Relaxed surfaces of SrCu2SiS4 (I-42m)

Miller indices refer to the conventional cell with roughly a = 6.3 Å, c = 7.5 Å. A slab's termination, or an adsorbate's site, needn't be the most stable one. Unless it was free, the lattice is the bulk crystal's, which may come from another functional.

A (001) slab (6 Cu, 12 S, 3 Si and 3 Sr atoms), relaxed in r2SCAN+rVV10 with the first 8 atoms held:
24
Lattice="6.2107 0 0 0 6.2107 0 0 0 26.7078" pbc="T T F"
Cu 3.105 0 11.724
Cu 0 3.105 11.724
S 4.32 1.89 12.49
S 1.89 4.32 12.49
Sr 0 0 13.737
Si 3.105 3.105 13.737
S 1.89 1.89 14.983
S 4.32 4.32 14.983
S 4.941 1.27 8.395
S 1.27 4.941 8.395
Cu 3.105 0 9.099
Cu 0 3.105 9.099
Si 0 0 9.553
Sr 3.105 3.105 10.013
S 1.198 1.198 10.864
S 5.013 5.013 10.864
Cu 3.105 0 15.861
Cu 0 3.105 15.861
S 5.013 1.198 16.374
S 1.198 5.013 16.374
Sr 3.105 3.105 17.745
Si 0 0 17.796
S 1.242 1.242 18.844
S 4.969 4.969 18.844
